Relaxed surfaces of MoO2F2 (R3c)

Miller indices refer to the conventional cell with roughly a = 10.5 Å, c = 13.7 Å. A slab's termination, or an adsorbate's site, needn't be the most stable one. Unless it was free, the lattice is the bulk crystal's, which may come from another functional.

A (10-11) slab (24 F, 12 Mo and 24 O atoms), relaxed in r2SCAN with the first 26 atoms held:
60
Lattice="7.7373 0 0 -0.1642 7.7356 0 0 0 29.98" pbc="T T F"
F 7.267 6.307 12.669
O 5.385 0.161 12.775
O 3.727 2.299 12.767
Mo 1.51 1.976 12.858
F 1.599 3.81 12.883
Mo 5.379 1.866 12.97
F 3.798 5.763 13.182
O 7.596 1.782 13.294
O 5.86 4.04 13.344
Mo 5.63 5.741 13.31
F 2.174 0.352 13.437
F 5.468 1.929 14.803
O 1.991 2.395 15.024
O 5.788 6.212 14.956
F 1.258 5.592 15.202
F 5.127 4.285 16.536
O 1.485 0.173 16.634
O 3.494 6.296 16.642
F 7.666 2.269 16.75
Mo 1.761 2.397 16.725
Mo 1.788 6.267 16.837
F 5.76 0.029 17.049
O 1.92 4.052 17.161
O 7.362 5.74 17.211
Mo 5.657 5.933 17.177
F 3.398 1.768 17.304
O 2.027 2.284 7.238
F 1.316 5.569 7.37
F 5.735 4.239 8.471
F 5.322 7.51 8.83
Mo 1.768 2.23 8.882
O 3.638 5.633 8.867
O 1.896 7.708 8.884
F 0.035 1.587 8.96
Mo 1.955 6.001 9.051
O 1.51 3.903 9.325
Mo 5.743 5.82 9.388
O 7.441 6.031 9.386
F 3.509 2.038 9.502
F 1.845 5.947 10.885
O 5.344 5.609 11.034
O 1.506 1.723 11.173
F 6.032 2.408 11.325
F 1.739 6.176 18.676
O 5.188 5.754 18.809
O 1.365 1.912 18.944
F 5.854 2.231 19.116
F 7.142 6.301 20.461
Mo 1.382 1.969 20.647
O 3.546 2.239 20.612
O 5.289 0.174 20.765
Mo 5.229 1.89 20.819
O 5.713 3.977 20.998
F 3.676 5.784 21.006
O 7.473 1.801 21.087
Mo 5.517 5.71 21.144
F 1.562 3.68 21.263
F 1.971 0.409 21.396
F 5.363 2.046 22.653
O 5.738 6.02 22.766

A (0001) slab (36 F, 18 Mo and 36 O atoms), relaxed in r2SCAN with the first 42 atoms held:
90
Lattice="10.8255 0 0 -5.4128 9.3752 0 0 0 28.1888" pbc="T T F"
F 9.254 0.666 11.689
F 1.362 1.028 11.689
F 5.622 7.681 11.689
O 6.587 1.104 11.777
O 3.075 3.118 11.777
O 6.576 5.153 11.777
O 3.882 0.424 11.851
O 8.517 3.15 11.851
F 1.235 4.917 11.948
F -1.772 5.847 11.948
O 3.839 5.801 11.851
F 0.537 7.987 11.948
Mo -2.468 4.46 12.949
Mo 2.785 5.008 12.949
Mo -0.316 9.283 12.949
F 5.204 1.431 13.969
F 6.984 3.791 13.969
F 4.051 4.153 13.969
O 1.531 3.549 14.131
O -1.174 4.229 14.057
O 2.337 6.243 14.057
O -3.104 6.275 14.131
O -1.163 8.278 14.057
O 1.574 8.926 14.131
F -0.537 1.736 14.228
F 4.178 8.042 14.228
F -3.64 8.972 14.228
Mo 0.316 3.033 15.229
Mo -2.945 7.585 15.229
Mo 2.628 8.133 15.229
F 0.209 4.556 16.25
F -1.571 6.916 16.25
F 1.362 7.278 16.25
O 1.163 2.027 16.338
O -4.238 7.354 16.338
O 3.075 9.369 16.338
O 3.104 0.025 16.412
O 9.252 2.676 16.412
O 3.882 6.674 16.412
F 6.648 1.792 16.509
F 3.64 2.722 16.509
F 5.95 4.861 16.509
O -1.498 3.008 7.063
O 3.557 6.574 7.063
O -2.059 9.168 7.063
F 0.764 1.559 7.316
F -4.445 7.934 7.316
F 3.681 9.258 7.316
Mo -0.301 2.781 8.199
Mo 3.155 7.724 8.199
Mo -2.854 8.245 8.199
F 0.18 4.527 8.488
F -1.582 6.956 8.488
F 1.403 7.267 8.488
O 7.743 0.088 9.543
O -1.106 2.08 9.548
O 1.617 2.626 9.543
O 6.878 6.662 9.543
O 4.164 7.377 9.548
O -3.058 9.293 9.548
F 4.2 1.762 9.669
F 7.2 2.757 9.669
F 4.838 4.857 9.669
Mo 7.885 1.36 10.674
Mo 2.648 1.867 10.674
Mo 5.706 6.149 10.674
Mo 2.966 1.326 17.521
Mo 8.194 1.905 17.521
Mo 5.078 6.143 17.521
F 1.586 0.644 18.533
F 9.475 1.052 18.533
F 5.177 7.68 18.533
O 4.264 1.061 18.606
O 7.774 3.163 18.606
F -1.12 4.897 18.619
O 4.199 5.152 18.606
F 1.732 5.957 18.619
F -0.612 7.896 18.619
O 6.972 0.475 18.744
O 2.338 3.1 18.744
O 6.928 5.8 18.744
Mo 2.211 4.537 19.676
Mo -2.589 5.192 19.676
Mo 0.378 9.021 19.676
O 0.81 4.343 20.568
O -2.057 6.502 20.568
O 1.247 7.905 20.568
F 5.123 0.677 21.038
F 7.678 4.098 21.038
F 3.437 4.6 21.038

A (01-12) slab (24 F, 12 Mo and 24 O atoms), relaxed in r2SCAN with the first 22 atoms held:
60
Lattice="7.7373 0 0 0 10.8255 0 0 0 25.3595" pbc="T T F"
Mo 5.379 8.041 11.002
Mo 1.51 8.197 11.002
O 7.527 2.309 11.21
O 3.658 3.104 11.21
O 7.596 7.75 11.169
O 3.727 8.488 11.169
Mo 5.821 2.468 11.325
Mo 1.953 2.945 11.325
F 5.468 6.775 12.33
F 1.599 9.463 12.33
O 5.354 1.174 12.356
O 1.485 4.238 12.356
F 1.892 1.571 12.543
F 5.76 3.841 12.543
O 1.991 6.943 12.816
O 5.86 9.295 12.816
F 7.666 5.622 13.934
F 3.798 10.616 13.934
F 7.267 0.537 13.963
F 3.398 4.876 13.963
Mo 1.761 5.729 14.008
Mo 5.63 10.509 14.008
O 2.769 1.538 7.46
O 6.637 3.875 7.46
F 4.503 5.472 7.699
F 0.635 10.766 7.699
F 7.563 6.201 8.422
F 3.694 10.037 8.422
Mo 2.242 0.336 8.486
Mo 6.11 5.076 8.486
O 5.396 6.995 9.648
O 1.527 9.243 9.648
F 5.295 1.764 9.693
F 1.426 3.649 9.693
O 2.057 1.132 10.006
O 5.925 4.281 10.006
F 2.175 6.639 10.239
F 6.043 9.599 10.239
O 5.208 1.634 15.228
O 1.34 3.778 15.228
F 5.294 7.128 15.371
F 1.426 9.11 15.371
O 1.914 6.517 15.503
O 5.782 9.721 15.503
F 2.061 1.107 16.093
F 5.93 4.306 16.093
Mo 1.326 2.71 16.542
Mo 5.195 2.703 16.542
O 7.411 2.277 16.691
O 3.542 3.136 16.691
O 7.449 7.891 16.878
O 3.58 8.347 16.878
Mo 5.71 7.851 17.036
Mo 1.841 8.387 17.036
O 5.419 6.547 18.042
O 1.551 9.691 18.042
F 5.363 1.855 18.145
F 1.495 3.558 18.145
F 1.704 6.928 18.179
F 5.572 9.311 18.179
